Relaxed point defects in Ba4La2Ti3Nb2O18 (R-3m)

Each is one defect in a periodic cell, named by the atoms that it adds and removes. Nearby atoms may have rearranged, and its site needn't be the most stable one. Unless it was free, the lattice is the bulk crystal's, which may come from another functional.

Ba in place of one O atom (Ba13La6Nb6O53Ti9, charge +4), loosely relaxed in r2SCAN:
87
Lattice="-8.5016 4.9084 0 0 9.8168 0 -2.8339 -1.6361 -13.8605" pbc="T T T"
Ti -11.268 3.251 -13.846
Ba -2.822 1.608 -12.866
Ba -5.612 6.555 -12.759
O -5.642 1.662 -12.677
O -9.89 4.02 -12.747
O -7.015 4.027 -12.735
O -4.288 4.046 -12.692
O -2.787 6.552 -12.666
O -7.077 8.962 -12.665
Ba -8.488 11.39 -12.735
O -8.445 6.523 -12.638
O -9.89 8.89 -12.499
O -4.154 8.994 -12.537
Ti -8.329 4.844 -11.701
Ti -5.63 9.761 -11.56
Ti -2.791 4.846 -11.538
La -5.674 3.246 -10.734
O -9.876 5.44 -10.623
O -4.225 5.821 -10.564
O -8.384 3.208 -10.542
O -7.021 5.545 -10.484
O -7.141 10.556 -10.538
La -2.749 7.894 -10.406
O -5.766 8.221 -10.439
La -8.26 8.322 -10.352
O -10.016 10.621 -10.403
O -4.453 1.004 -10.311
O -3.169 3.3 -10.323
Nb -2.576 1.432 -9.606
Nb -5.596 6.364 -9.132
Nb -8.303 11.524 -9.125
O -9.994 7.398 -8.458
O -4.156 7.364 -8.371
O -2.942 0.134 -8.3
O -6.762 2.384 -8.283
O -7.102 7.217 -8.304
O -8.439 9.784 -8.324
O -9.801 12.395 -8.296
O -5.396 4.724 -8.239
Ba -5.782 9.488 -7.852
Ba -8.472 4.913 -7.751
Ba -2.592 5.221 -7.822
Ba -4.207 2.47 -7.575
Ba -8.573 8.165 -6.04
Ba -2.849 8.277 -6.027
O -1.451 0.869 -5.611
O -2.956 3.329 -5.568
O -4.315 10.664 -5.589
Ba -6.019 3.485 -5.465
O -1.515 5.655 -5.481
O -4.259 5.763 -5.543
O -5.727 8.306 -5.533
O -7.078 10.69 -5.541
O -7.219 5.778 -5.397
O -8.632 13.177 -5.441
Nb -5.678 6.646 -4.68
Nb -8.565 11.434 -4.669
Nb -2.85 1.642 -4.626
La -2.92 4.955 -3.572
La -5.742 9.877 -3.548
O -1.405 2.521 -3.383
La -8.626 4.945 -3.413
O -4.257 7.446 -3.359
O -2.762 9.799 -3.362
O -4.357 2.388 -3.322
O -5.586 4.891 -3.31
O -1.5 7.315 -3.307
O -7.082 7.44 -3.299
O -8.427 9.816 -3.322
O -7.108 12.317 -3.305
Ti -8.484 8.195 -2.325
Ti -2.829 8.165 -2.288
Ti -5.677 3.275 -2.215
O -7.132 4.114 -1.169
O -4.216 4.061 -1.155
O -1.445 4.106 -1.183
O -8.533 6.485 -1.186
O -2.874 6.487 -1.184
O -1.395 9.012 -1.156
Ba -2.832 1.613 -1.089
Ba -5.666 6.55 -1.141
O -7.067 9.018 -1.091
O -4.301 9.035 -1.149
O -5.714 11.406 -1.093
Ba -8.506 11.456 -1.087
Ti -2.784 4.878 -0.12
Ti -5.632 9.78 -0.034

Ba in place of one La atom (Ba13La5Nb6O54Ti9, charge -1), loosely relaxed in r2SCAN:
87
Lattice="-8.5016 4.9084 0 0 9.8168 0 -2.8339 -1.6361 -13.8605" pbc="T T T"
Ti -5.668 3.268 -13.847
Ti -8.496 8.175 -13.845
Ba -2.831 1.622 -12.737
O -5.647 1.674 -12.719
O -9.932 4.1 -12.742
O -7.059 4.058 -12.715
O -4.286 4.088 -12.727
Ba -5.663 6.543 -12.736
O -8.458 6.59 -12.703
O -2.815 6.559 -12.74
O -9.902 8.942 -12.701
O -7.139 9.009 -12.712
O -4.252 8.98 -12.731
Ba -8.509 11.45 -12.734
Ti -8.488 4.905 -11.539
Ti -2.841 4.88 -11.541
Ti -5.677 9.821 -11.541
O -4.287 0.812 -10.48
O -8.493 3.295 -10.488
O -2.949 3.29 -10.523
O -7.062 5.628 -10.514
O -4.241 5.695 -10.49
O -9.819 5.835 -10.482
O -5.827 8.209 -10.48
O -9.88 10.483 -10.474
O -7.021 10.7 -10.526
Ba -2.834 8.172 -10.379
La -5.666 3.267 -10.294
La -8.495 8.172 -10.288
Nb -2.842 1.635 -9.114
Nb -5.669 6.531 -9.112
Nb -8.499 11.446 -9.118
O -7.023 2.489 -8.306
O -4.311 2.481 -8.279
O -5.664 4.835 -8.284
O -7.209 7.294 -8.31
O -9.906 7.503 -8.334
O -8.381 9.734 -8.315
O -2.796 0.027 -8.165
O -4.29 7.378 -8.182
O -9.905 12.22 -8.162
Ba -8.512 4.896 -7.809
Ba -2.839 4.92 -7.814
Ba -5.65 9.802 -7.811
Ba -5.665 3.272 -6.023
Ba -8.497 8.172 -6.044
Ba -2.837 8.176 -5.996
O -1.356 0.797 -5.556
O -2.84 3.322 -5.585
O -7.136 5.689 -5.555
O -4.2 5.688 -5.567
O -7.04 10.61 -5.596
O -8.501 13.148 -5.556
O -1.471 5.674 -5.52
O -5.688 8.242 -5.543
O -4.316 10.601 -5.527
Nb -2.831 1.639 -4.732
Nb -5.664 6.533 -4.733
Nb -8.487 11.449 -4.732
La -8.494 4.9 -3.542
La -2.834 4.889 -3.541
La -5.679 9.817 -3.54
O -4.258 2.485 -3.379
O -1.406 2.499 -3.396
O -5.661 4.886 -3.38
O -7.11 7.359 -3.379
O -4.221 7.38 -3.394
O -1.426 7.381 -3.379
O -8.455 9.793 -3.384
O -2.811 9.794 -3.381
O -7.046 12.275 -3.395
Ti -5.66 3.27 -2.306
Ti -8.495 8.175 -2.302
Ti -2.828 8.174 -2.304
O -7.123 4.115 -1.214
O -4.224 4.102 -1.188
O -1.448 4.12 -1.21
O -8.517 6.509 -1.212
O -2.841 6.513 -1.201
O -7.051 9.002 -1.192
O -4.283 9.024 -1.209
O -1.384 9.013 -1.196
O -5.678 11.422 -1.199
Ba -2.835 1.635 -1.131
Ba -5.663 6.541 -1.13
Ba -8.497 11.447 -1.133
Ti 0 9.805 0

La in place of one O atom (Ba12La7Nb6O53Ti9, charge +3), loosely relaxed in r2SCAN:
87
Lattice="-8.5016 4.9084 0 0 9.8168 0 -2.8339 -1.6361 -13.8605" pbc="T T T"
Ti -8.514 8.225 -13.814
Ti -2.857 8.184 -13.739
Ti -5.504 3.342 -13.647
O -7.075 3.985 -12.778
Ba -2.767 1.623 -12.677
O -5.676 1.653 -12.684
Ba -5.678 6.556 -12.669
O -9.855 8.983 -12.656
Ba -8.485 11.454 -12.661
O -9.942 4.079 -12.607
O -4.264 4.097 -12.576
O -8.46 6.56 -12.61
O -2.81 6.578 -12.624
O -7.118 8.993 -12.614
O -4.193 8.952 -12.61
Ti -8.478 4.906 -11.549
Ti -2.784 4.998 -11.458
Ti -5.722 9.807 -11.462
O -4.253 0.721 -10.473
O -8.445 3.269 -10.458
O -6.938 5.519 -10.519
O -5.734 8.19 -10.457
O -9.854 10.64 -10.486
O -2.756 3.371 -10.441
O -9.756 5.736 -10.379
O -4.114 5.836 -10.404
O -7.017 10.658 -10.397
La -8.511 8.267 -10.256
La -5.81 3.288 -10.152
La -2.918 8.155 -10.211
Nb -2.838 1.653 -9.364
Nb -5.713 6.546 -9.105
Nb -8.549 11.491 -9.066
O -5.658 4.868 -8.252
O -7.24 7.337 -8.349
O -8.547 9.772 -8.292
O -10.033 12.322 -8.27
O -2.881 -0.014 -8.173
O -7.088 2.514 -8.223
O -4.335 2.47 -8.247
O -4.289 7.437 -8.245
O -9.963 7.43 -8.138
Ba -8.528 4.915 -7.835
Ba -2.887 5.009 -7.775
Ba -5.796 9.767 -7.797
Nb -2.902 1.647 -6.855
Ba -5.839 3.372 -6.069
Ba -8.548 8.229 -5.971
Ba -2.915 8.169 -5.918
O -1.554 0.831 -5.69
O -2.925 3.312 -5.706
O -4.408 10.748 -5.722
O -7.247 5.849 -5.607
O -7.153 10.535 -5.599
O -1.486 5.779 -5.526
O -5.631 8.231 -5.456
O -4.288 5.625 -5.44
O -8.49 13.204 -5.447
Nb -5.754 6.506 -4.677
Nb -8.499 11.47 -4.702
La -3.365 1.932 -3.967
La -8.717 5.075 -3.675
La -2.713 5.251 -3.455
La -5.967 9.603 -3.473
O -6.655 12.027 -3.513
O -6.146 4.882 -3.359
O -1.248 2.435 -3.349
O -4.145 7.232 -3.285
O -7.041 7.49 -3.292
O -2.768 9.656 -3.347
O -8.467 9.825 -3.292
O -1.319 7.344 -3.245
Ti -5.908 3.341 -2.269
O -4.067 3.614 -2.221
Ti -8.548 8.172 -2.172
Ti -2.84 8.204 -2.185
O -5.574 11.379 -1.173
O -1.405 4.064 -1.062
O -2.811 6.365 -1.133
O -8.473 6.493 -1.11
Ba -5.677 6.555 -1.079
O -7.016 9.011 -1.104
O -4.222 8.964 -1.108
O -1.374 8.994 -1.073
O -7.051 4.024 -1.01
Ba -8.481 11.451 -1.041
Ba -2.773 1.59 -0.859

La in place of one O atom (Ba12La7Nb6O53Ti9, charge +5), loosely relaxed in r2SCAN:
87
Lattice="-8.5016 4.9084 0 0 9.8168 0 -2.8339 -1.6361 -13.8605" pbc="T T T"
Ti -11.284 3.289 -13.82
Ba -2.806 1.627 -12.888
Ba -5.606 6.541 -12.753
O -5.63 1.668 -12.724
O -9.902 4.043 -12.691
O -7.015 4.004 -12.719
O -4.275 4.051 -12.715
O -8.4 6.512 -12.701
O -2.765 6.54 -12.677
O -7.074 8.961 -12.693
Ba -8.481 11.413 -12.746
O -9.868 8.887 -12.494
O -4.151 8.977 -12.546
Ti -8.325 4.844 -11.706
Ti -2.777 4.903 -11.579
Ti -5.653 9.755 -11.553
La -5.684 3.263 -10.628
O -9.76 5.694 -10.596
O -4.206 5.858 -10.565
O -7.138 10.58 -10.571
O -8.434 3.25 -10.507
O -6.977 5.53 -10.5
O -4.438 0.997 -10.389
O -3.186 3.332 -10.367
La -2.761 7.901 -10.377
O -5.786 8.238 -10.449
La -8.285 8.33 -10.373
O -10.008 10.639 -10.413
Nb -2.65 1.542 -9.708
Nb -5.61 6.35 -9.12
Nb -8.32 11.533 -9.117
O -2.993 0.196 -8.356
O -4.184 7.387 -8.374
O -10.174 7.466 -8.374
O -8.456 9.776 -8.36
O -6.716 2.346 -8.335
O -5.347 4.677 -8.288
O -7.134 7.208 -8.322
O -9.808 12.392 -8.269
Ba -5.815 9.533 -7.877
Ba -8.607 4.987 -7.8
Ba -2.662 5.205 -7.847
La -3.702 2.151 -7.143
Ba -8.577 8.228 -6.02
Ba -2.886 8.272 -6.008
O -1.764 1.091 -5.912
Ba -6.059 3.53 -5.765
O -4.324 5.81 -5.621
O -7.128 10.758 -5.622
O -1.543 5.682 -5.486
O -5.782 8.339 -5.514
O -4.359 10.685 -5.491
O -3.074 3.364 -5.439
O -7.291 5.814 -5.404
O -8.699 13.256 -5.421
Nb -5.722 6.654 -4.704
Nb -8.59 11.493 -4.705
Nb -2.746 1.599 -4.365
La -2.983 5.047 -3.587
La -5.786 9.944 -3.588
O -1.284 2.45 -3.423
O -5.591 4.848 -3.385
O -4.188 7.387 -3.395
O -2.585 9.726 -3.426
O -8.332 9.785 -3.387
O -7.075 12.339 -3.362
La -8.424 4.872 -3.271
O -4.294 2.293 -3.249
O -1.458 7.231 -3.249
O -7.035 7.383 -3.238
Ti -8.4 8.254 -2.307
Ti -5.652 3.278 -2.242
Ti -2.809 8.095 -2.242
O -7.112 4.133 -1.195
O -4.207 4.084 -1.195
O -1.438 4.115 -1.239
O -4.282 9.07 -1.221
O -8.516 6.477 -1.148
Ba -5.629 6.547 -1.132
O -2.878 6.523 -1.147
O -7.067 9.019 -1.1
O -1.368 9.009 -1.144
O -5.723 11.415 -1.092
Ba -8.481 11.453 -1.089
Ba -2.798 1.611 -1.031
Ti -2.758 4.849 -0.081
Ti -5.595 9.795 -0.043

La in place of one Ba atom (Ba11La7Nb6O54Ti9, charge +1), loosely relaxed in r2SCAN:
87
Lattice="-8.5016 4.9084 0 0 9.8168 0 -2.8339 -1.6361 -13.8605" pbc="T T T"
Ba -2.834 1.633 -12.745
O -5.672 1.702 -12.654
O -9.951 4.062 -12.67
O -4.295 4.139 -12.719
O -7.001 4.161 -12.668
La -5.665 6.51 -12.722
O -8.426 6.569 -12.71
O -2.916 6.587 -12.686
O -7.059 8.902 -12.703
O -4.254 8.942 -12.695
Ba -8.504 11.447 -12.738
O -9.872 8.981 -12.631
Ti -8.503 4.906 -11.57
Ti -2.84 4.896 -11.568
Ti -5.665 9.788 -11.563
O -4.362 5.705 -10.616
O -7.096 5.825 -10.57
O -5.622 8.13 -10.582
O -4.284 0.774 -10.492
O -8.421 3.319 -10.493
O -2.925 3.318 -10.494
O -9.876 5.755 -10.521
O -7.115 10.509 -10.513
O -10.043 10.721 -10.478
La -5.647 3.271 -10.332
La -8.469 8.143 -10.32
La -2.841 8.159 -10.323
Nb -5.668 6.527 -9.159
Nb -2.839 1.624 -9.137
Nb -8.504 11.442 -9.143
O -4.17 7.359 -8.372
O -2.818 -0.07 -8.31
O -7.009 2.439 -8.341
O -4.297 2.461 -8.283
O -5.683 4.833 -8.346
O -9.861 7.398 -8.339
O -7.11 7.41 -8.33
O -8.533 9.761 -8.308
O -9.927 12.321 -8.288
Ba -8.5 4.897 -7.821
Ba -2.823 4.896 -7.818
Ba -5.666 9.808 -7.818
Ba -5.673 3.268 -6.059
Ba -8.487 8.173 -6.064
Ba -2.829 8.162 -6.055
O -1.372 0.78 -5.563
O -2.833 3.315 -5.557
O -4.209 5.681 -5.574
O -5.656 8.233 -5.552
O -7.048 10.599 -5.574
O -7.136 5.703 -5.541
O -1.482 5.695 -5.517
O -4.312 10.598 -5.52
O -8.499 13.145 -5.546
Nb -2.827 1.622 -4.714
Nb -5.649 6.539 -4.725
Nb -8.497 11.45 -4.717
La -8.477 4.91 -3.588
La -2.828 4.864 -3.585
La -5.692 9.823 -3.582
O -4.252 2.502 -3.355
O -1.39 2.485 -3.383
O -5.688 4.873 -3.367
O -4.212 7.348 -3.353
O -7.102 7.379 -3.367
O -8.476 9.789 -3.369
O -7.027 12.247 -3.374
O -1.406 7.398 -3.326
O -2.821 9.797 -3.34
Ti -5.664 3.269 -2.312
Ti -8.489 8.172 -2.313
Ti -2.824 8.17 -2.29
O -7.16 4.093 -1.185
O -4.235 4.143 -1.155
O -1.471 4.135 -1.188
O -8.522 6.503 -1.179
O -7.051 9.014 -1.159
O -5.649 11.409 -1.159
Ba -2.828 1.643 -1.126
Ba -5.678 6.537 -1.124
O -2.842 6.593 -1.071
O -4.255 8.992 -1.118
O -1.461 8.99 -1.062
Ba -8.492 11.44 -1.122
Ti -2.83 4.907 -0.012
Ti -5.645 9.799 -0.02
Ti -0.017 9.801 -0.012

La in place of one Nb atom (Ba12La7Nb5O54Ti9, charge -2), loosely relaxed in r2SCAN:
87
Lattice="-8.5016 4.9084 0 0 9.8168 0 -2.8339 -1.6361 -13.8605" pbc="T T T"
Ti -5.666 3.262 -13.814
Ti -8.51 8.178 -13.812
Ti -2.839 8.18 -13.812
O -5.763 1.677 -12.763
O -9.9 3.987 -12.784
O -4.207 3.993 -12.774
O -8.595 6.553 -12.769
O -9.823 9.054 -12.752
O -4.172 9.081 -12.752
Ba -2.832 1.634 -12.75
O -7.001 4.163 -12.71
Ba -5.666 6.537 -12.67
O -2.924 6.574 -12.71
O -7.048 8.884 -12.726
Ba -8.505 11.452 -12.743
Ti -8.5 4.917 -11.53
Ti -2.853 4.896 -11.525
Ti -5.663 9.803 -11.526
O -4.417 1.07 -10.532
O -8.271 3.286 -10.521
O -2.557 3.28 -10.533
O -4.308 5.378 -10.514
O -10.068 5.455 -10.545
O -7.368 5.939 -10.5
O -5.343 8.312 -10.503
O -7.198 10.4 -10.523
O -10.06 10.824 -10.506
La -5.712 3.267 -10.207
La -2.8 8.145 -10.223
La -8.504 8.205 -10.203
Nb -2.842 1.624 -9.17
Nb -8.511 11.451 -9.131
La -5.665 6.544 -8.759
O -2.938 -0.015 -8.269
O -6.931 2.133 -8.286
O -4.207 2.529 -8.259
O -5.969 4.443 -8.295
O -9.865 7.275 -8.288
O -3.676 7.308 -8.323
O -7.334 7.86 -8.298
O -9.704 12.568 -8.251
O -8.851 9.854 -8.246
Ba -2.86 4.825 -7.799
Ba -8.533 4.969 -7.794
Ba -5.612 9.831 -7.787
Ba -5.696 3.235 -6.028
Ba -8.52 8.215 -6.026
Ba -2.795 8.168 -6.032
O -4.342 5.57 -5.677
O -5.505 8.195 -5.65
O -1.455 0.682 -5.566
O -7.221 5.86 -5.561
O -2.715 3.325 -5.533
O -1.564 5.832 -5.503
O -7.13 10.471 -5.548
O -4.386 10.718 -5.495
O -8.352 13.14 -5.543
Nb -2.834 1.631 -4.708
Nb -5.653 6.547 -4.748
Nb -8.507 11.451 -4.709
La -8.521 4.913 -3.526
La -2.842 4.895 -3.492
La -5.664 9.808 -3.495
O -1.243 2.258 -3.404
O -4.119 2.693 -3.351
O -5.906 4.87 -3.411
O -4.065 7.142 -3.435
O -6.95 7.638 -3.401
O -1.263 7.623 -3.351
O -8.76 9.798 -3.371
O -3.039 9.795 -3.37
O -6.899 12.037 -3.387
Ti -5.671 3.274 -2.292
Ti -8.493 8.178 -2.299
Ti -2.825 8.177 -2.262
O -7.167 4.013 -1.229
O -1.503 4.019 -1.227
O -4.29 4.199 -1.195
O -8.405 6.511 -1.235
O -2.75 6.52 -1.214
O -4.325 8.92 -1.238
O -7.11 9.094 -1.203
O -1.458 9.078 -1.164
O -5.563 11.418 -1.203
Ba -2.831 1.628 -1.128
Ba -5.663 6.545 -1.147
Ba -8.503 11.451 -1.13

La in place of one Nb atom (Ba12La7Nb5O54Ti9, charge -1, atomic moments summing to 0.9 μB), loosely relaxed in r2SCAN:
87
Lattice="-8.5016 4.9084 0 0 9.8168 0 -2.8339 -1.6361 -13.8605" pbc="T T T"
Ti -5.649 3.248 -13.837
Ti -8.517 8.172 -13.804
Ti -2.83 8.182 -13.83
Ba -2.82 1.621 -12.759
O -9.906 3.99 -12.786
O -8.56 6.543 -12.762
O -7.021 8.873 -12.752
Ba -8.5 11.448 -12.751
O -5.729 1.68 -12.728
O -4.203 3.98 -12.739
O -6.983 4.139 -12.653
Ba -5.645 6.516 -12.659
O -2.89 6.565 -12.694
O -9.799 9.049 -12.742
O -4.148 9.041 -12.672
Ti -8.483 4.942 -11.518
Ti -2.82 4.881 -11.507
Ti -5.667 9.76 -11.522
O -2.487 3.261 -10.575
O -7.194 10.414 -10.56
O -4.407 1.039 -10.513
O -8.323 3.278 -10.532
O -4.302 5.301 -10.471
O -10.051 5.475 -10.526
O -7.332 5.922 -10.487
O -5.421 8.281 -10.455
O -10.067 10.829 -10.465
La -5.717 3.203 -10.44
La -2.82 8.222 -10.325
La -8.392 8.158 -10.159
Nb -2.877 1.694 -9.167
Nb -8.503 11.49 -9.162
La -5.57 6.38 -8.666
O -6.853 2.216 -8.397
O -6.291 4.354 -8.379
O -3.721 7.417 -8.4
O -2.957 0.064 -8.252
O -4.198 2.715 -8.335
O -9.875 7.348 -8.292
O -8.653 9.837 -8.281
O -7.256 7.656 -8.209
O -9.734 12.482 -8.191
Ba -2.685 4.886 -7.803
Ba -8.693 5.005 -7.761
Ba -5.66 9.808 -7.809
O -4.578 5.759 -6.124
Ba -5.73 3.235 -6.021
Ba -8.522 8.21 -5.974
Ba -2.851 8.208 -6.007
O -1.48 0.773 -5.572
O -7.168 10.559 -5.625
O -2.863 3.396 -5.502
O -5.618 8.277 -5.489
O -4.404 10.715 -5.497
O -8.456 13.162 -5.542
O -7.275 5.817 -5.422
O -1.629 5.815 -5.428
Nb -5.635 6.513 -4.762
Nb -2.885 1.684 -4.705
Nb -8.548 11.47 -4.711
O -5.541 4.839 -3.49
La -8.644 4.925 -3.536
O -3.983 7.108 -3.527
La -5.755 9.832 -3.514
O -1.272 2.359 -3.409
La -2.84 4.85 -3.351
O -8.554 9.789 -3.365
O -2.858 9.764 -3.396
O -6.883 12.115 -3.441
O -4.107 2.544 -3.261
O -6.953 7.516 -3.31
O -1.223 7.556 -3.28
Ti -5.669 3.245 -2.295
Ti -8.446 8.16 -2.31
Ti -2.832 8.181 -2.279
O -7.15 4.072 -1.301
O -4.332 8.928 -1.311
O -1.516 4.076 -1.241
O -4.265 4.164 -1.158
O -8.47 6.504 -1.197
O -2.789 6.508 -1.19
O -7.106 9.062 -1.153
O -5.612 11.428 -1.19
Ba -2.824 1.612 -1.101
Ba -5.649 6.523 -1.133
O -1.462 9.049 -1.123
Ba -8.49 11.453 -1.107

Ti in place of one O atom (Ba12La6Nb6O53Ti10, charge +2), loosely relaxed in r2SCAN:
87
Lattice="-8.5016 4.9084 0 0 9.8168 0 -2.8339 -1.6361 -13.8605" pbc="T T T"
Ba -2.856 1.66 -12.785
Ba -8.533 11.459 -12.752
O -5.682 1.686 -12.677
O -9.97 4.102 -12.667
O -7.082 4.064 -12.68
O -4.326 4.097 -12.668
Ba -5.689 6.569 -12.744
O -2.813 6.576 -12.715
O -7.111 9.001 -12.738
O -8.507 6.59 -12.632
O -9.935 8.959 -12.575
O -4.229 9.022 -12.59
Ti -8.515 4.916 -11.611
Ti -2.841 4.998 -11.591
Ti -5.727 9.793 -11.599
La -5.788 3.338 -10.56
O -4.218 5.956 -10.573
O -7.223 10.548 -10.574
O -8.494 3.249 -10.503
O -7.067 5.618 -10.48
O -5.854 8.243 -10.465
O -9.879 5.621 -10.372
O -10.03 10.656 -10.423
O -4.51 0.963 -10.327
O -3.202 3.428 -10.311
La -2.738 8.058 -10.258
La -8.328 8.257 -10.279
Nb -2.875 1.683 -9.493
Nb -5.626 6.488 -9.146
Nb -8.419 11.462 -9.134
O -6.874 2.425 -8.387
O -5.496 4.776 -8.364
O -7.129 7.293 -8.288
O -4.189 7.421 -8.327
O -8.469 9.754 -8.302
O -9.891 12.317 -8.269
O -2.849 0.049 -8.182
O -9.999 7.411 -8.221
Ba -8.436 4.877 -7.889
Ba -2.765 4.969 -7.838
Ba -5.674 9.738 -7.842
Ti -2.744 1.593 -6.944
Ba -5.684 3.298 -6.033
Ba -2.817 8.135 -6.016
Ba -8.448 8.2 -6.027
O -2.898 3.234 -5.764
O -4.205 10.673 -5.76
O -1.378 0.833 -5.662
O -4.188 5.706 -5.563
O -8.527 13.136 -5.575
O -1.448 5.625 -5.474
O -7.13 5.696 -5.545
O -5.642 8.265 -5.508
O -6.991 10.655 -5.543
Nb -5.655 6.541 -4.722
Nb -8.481 11.455 -4.711
Nb -2.835 1.649 -4.483
La -8.4 4.835 -3.601
La -2.872 5.01 -3.565
La -5.736 9.772 -3.544
O -4.376 2.439 -3.415
O -1.41 2.614 -3.412
O -5.668 4.899 -3.373
O -1.461 7.342 -3.354
O -7.1 7.381 -3.355
O -2.853 9.753 -3.398
O -7.148 12.414 -3.364
O -4.222 7.328 -3.348
O -8.331 9.834 -3.331
Ti -5.697 3.291 -2.282
Ti -8.484 8.204 -2.3
Ti -2.841 8.164 -2.292
O -4.23 4.1 -1.195
O -1.449 4.145 -1.178
O -7.147 4.165 -1.181
O -8.551 6.542 -1.159
O -2.855 6.509 -1.17
O -4.331 9.035 -1.195
O -5.73 11.424 -1.178
Ba -2.857 1.652 -1.122
Ba -5.677 6.546 -1.122
O -7.069 9.006 -1.114
O -1.42 9.04 -1.143
Ba -8.516 11.474 -1.117
Ti -2.835 4.911 -0.053
Ti -0.019 0.032 -0.031
Ti -5.684 9.814 -0.016

Ti in place of one O atom (Ba12La6Nb6O53Ti10, charge +4), loosely relaxed in r2SCAN:
87
Lattice="-8.5016 4.9084 0 0 9.8168 0 -2.8339 -1.6361 -13.8605" pbc="T T T"
Ba -2.842 1.642 -12.855
Ba -5.662 6.554 -12.762
Ba -8.523 11.438 -12.757
O -5.653 1.679 -12.681
O -7.093 4.032 -12.704
O -8.466 6.561 -12.67
O -2.804 6.556 -12.68
O -7.128 9 -12.691
O -9.997 4.106 -12.645
O -4.325 4.078 -12.645
O -4.237 8.995 -12.594
O -9.938 8.912 -12.539
Ti -8.424 4.871 -11.675
Ti -2.837 4.943 -11.622
Ti -5.695 9.791 -11.616
La -5.784 3.313 -10.58
O -4.212 5.935 -10.557
O -7.16 10.638 -10.564
O -8.567 3.305 -10.505
O -7.031 5.553 -10.509
O -9.819 5.864 -10.472
O -5.859 8.252 -10.475
La -2.776 7.926 -10.421
La -8.294 8.323 -10.416
O -10.012 10.623 -10.435
O -4.408 0.914 -10.341
O -3.232 3.377 -10.279
Nb -2.77 1.632 -9.577
Nb -5.642 6.482 -9.146
Nb -8.441 11.477 -9.133
O -6.885 2.438 -8.373
O -7.208 7.262 -8.36
O -4.229 7.465 -8.353
O -5.484 4.78 -8.337
O -8.489 9.761 -8.332
O -9.915 12.375 -8.307
O -3.028 0.307 -8.136
O -1.8 2.576 -8.132
Ba -8.384 4.848 -7.878
Ba -2.776 5.044 -7.838
Ba -5.724 9.717 -7.849
Ti -2.706 1.596 -6.698
Ba -5.706 3.308 -5.957
Ba -2.837 8.132 -6.022
Ba -8.438 8.233 -6.027
O -2.924 3.256 -5.671
O -4.208 10.667 -5.697
O -1.372 0.849 -5.649
O -4.188 5.726 -5.566
O -8.554 13.161 -5.558
O -1.432 5.636 -5.497
O -7.13 5.696 -5.542
O -5.668 8.267 -5.523
O -6.988 10.676 -5.547
Nb -5.658 6.552 -4.725
Nb -8.478 11.475 -4.717
Nb -2.844 1.653 -4.335
La -8.373 4.856 -3.559
La -2.848 5.043 -3.592
La -5.725 9.776 -3.572
O -4.429 2.365 -3.36
O -1.4 2.621 -3.38
O -5.658 4.878 -3.381
O -1.486 7.271 -3.354
O -7.11 7.352 -3.354
O -2.817 9.718 -3.386
O -8.317 9.815 -3.35
O -4.229 7.338 -3.349
O -7.175 12.428 -3.343
Ti -5.697 3.289 -2.271
Ti -2.813 8.135 -2.293
Ti -8.451 8.222 -2.32
O -4.214 4.082 -1.196
O -1.435 4.146 -1.183
O -7.131 4.164 -1.159
O -8.544 6.511 -1.168
O -2.859 6.502 -1.154
O -4.315 9.045 -1.19
O -1.397 9.01 -1.157
Ba -2.847 1.626 -1.085
Ba -5.659 6.544 -1.139
O -7.06 8.997 -1.126
O -5.744 11.417 -1.141
Ba -8.506 11.468 -1.11
Ti -8.492 4.942 -0.06
Ti -2.808 4.881 -0.098
Ti -5.651 9.79 -0.063

Ti in place of one O atom (Ba12La6Nb6O53Ti10, charge +6), loosely relaxed in r2SCAN:
87
Lattice="-8.5016 4.9084 0 0 9.8168 0 -2.8339 -1.6361 -13.8605" pbc="T T T"
Ti -2.848 -1.561 -13.848
Ba -2.844 1.665 -12.877
Ba -5.655 6.556 -12.753
O -5.66 1.704 -12.688
O -7.095 4.042 -12.717
O -10.005 4.116 -12.675
O -4.329 4.087 -12.669
O -8.467 6.578 -12.699
O -2.815 6.576 -12.691
O -7.134 8.996 -12.685
Ba -8.533 11.447 -12.743
O -9.937 8.927 -12.573
O -4.236 9.01 -12.611
Ti -8.409 4.875 -11.667
Ti -2.835 4.965 -11.628
Ti -5.709 9.784 -11.564
La -5.783 3.324 -10.563
O -4.213 5.925 -10.558
O -7.154 10.625 -10.573
O -8.568 3.321 -10.509
O -7.039 5.575 -10.523
O -9.823 5.889 -10.531
O -5.823 8.258 -10.47
O -10.01 10.63 -10.45
O -4.426 0.934 -10.351
La -2.773 7.926 -10.367
La -8.297 8.295 -10.391
O -3.209 3.387 -10.315
Nb -2.774 1.644 -9.641
Nb -5.629 6.473 -9.133
Nb -8.442 11.459 -9.133
O -6.882 2.419 -8.385
O -7.196 7.262 -8.369
O -5.484 4.763 -8.348
O -4.217 7.446 -8.339
O -8.485 9.747 -8.338
O -9.904 12.358 -8.303
O -2.983 0.261 -8.211
O -1.792 2.552 -8.18
Ba -8.341 4.82 -7.891
Ba -2.77 5.033 -7.812
Ba -5.719 9.697 -7.821
Ti -2.628 1.51 -6.816
Ba -5.695 3.291 -5.96
Ba -2.831 8.098 -5.988
Ba -8.421 8.223 -6.013
O -2.88 3.092 -5.756
O -4.081 10.686 -5.779
O -1.406 0.864 -5.694
O -8.561 13.149 -5.558
O -1.423 5.61 -5.472
O -7.134 5.685 -5.538
O -4.178 5.662 -5.516
O -5.656 8.251 -5.512
O -6.947 10.675 -5.5
Nb -5.653 6.531 -4.731
Nb -8.466 11.463 -4.721
Nb -2.919 1.696 -4.238
La -8.386 4.843 -3.547
La -2.837 5.126 -3.48
La -5.761 9.696 -3.491
O -4.44 2.374 -3.4
O -1.469 2.609 -3.409
O -1.511 7.301 -3.364
O -7.149 7.359 -3.366
O -2.797 9.783 -3.442
O -5.679 4.887 -3.349
O -4.251 7.391 -3.349
O -8.351 9.807 -3.335
O -7.183 12.447 -3.332
Ti -8.432 8.229 -2.292
Ti -5.777 3.338 -2.206
Ti -2.809 8.132 -2.234
O -4.209 4.084 -1.214
O -1.46 4.147 -1.202
O -8.566 6.517 -1.179
O -2.869 6.526 -1.185
O -7.063 8.995 -1.162
O -1.419 9.028 -1.185
O -4.314 9.079 -1.209
O -7.128 4.165 -1.148
Ba -5.666 6.558 -1.132
O -5.736 11.435 -1.148
Ba -8.513 11.478 -1.103
Ba -2.855 1.632 -1
Ti -2.809 4.859 -0.057
Ti -5.642 9.811 -0.017
